Relaxed structures: Cmce Ga(001) on R-3m Bi2GeTe4(0001)

1 cell of Ga(001) on 1 of Bi2GeTe4(0001), with [110] along [1-210]; the film is strained by −0.8% and −3.0% in the plane and +2.5% along its normal. The learned potential PET-MAD placed the film on the substrate, for up to three pairs of terminations. DFT then relaxed up to 6 Å on each side of the interface, with the rest of the substrate held and the rest of the film rigid, and the same atoms of each slab alone.

The interface (Bi4Ga12Ge2Te8), relaxed in r2SCAN+rVV10:
26
Lattice="4.3326 0 0 -2.1663 3.7521 0 0 0 53.76" pbc="T T F"
Te 2.169 1.252 7.114
Bi 0.006 0.002 8.857
Te 0.002 2.503 10.965
Ge 2.166 1.251 12.602
Te 0 0 14.249
Bi 0 2.501 16.342
Te 2.166 1.251 18.087
Te 0 0 21.209
Bi 0 2.501 22.954
Te 2.166 1.251 25.047
Ge 0 0 26.694
Te 0.011 2.5 28.353
Bi 2.24 1.296 30.395
Te -2.153 3.745 32.209
Ga 1.067 3.027 34.77
Ga 3.249 1.832 35.221
Ga 0.255 0.158 36.989
Ga 2.294 1.314 37.74
Ga 1.182 3.176 39.292
Ga -0.849 2.029 40.072
Ga 0.233 0.154 41.619
Ga 2.272 1.317 42.346
Ga 1.266 3.23 43.983
Ga -0.774 2.051 44.627
Ga -2.135 3.736 46.52
Ga 2.159 1.205 46.72

The strained slab of Cmce Ga(001) alone (Ga12), relaxed in r2SCAN+rVV10:
12
Lattice="4.3326 0 0 -2.1663 3.7521 0 0 0 25.6" pbc="T T F"
Ga 3.485 1.398 6.911
Ga 1.348 2.587 6.884
Ga 0.295 0.207 8.981
Ga 2.34 1.414 9.545
Ga 1.17 3.199 11.219
Ga -0.843 2.017 11.977
Ga 0.239 0.142 13.524
Ga 2.278 1.305 14.251
Ga 1.272 3.219 15.888
Ga -0.768 2.04 16.532
Ga -2.13 3.724 18.425
Ga 2.165 1.194 18.625
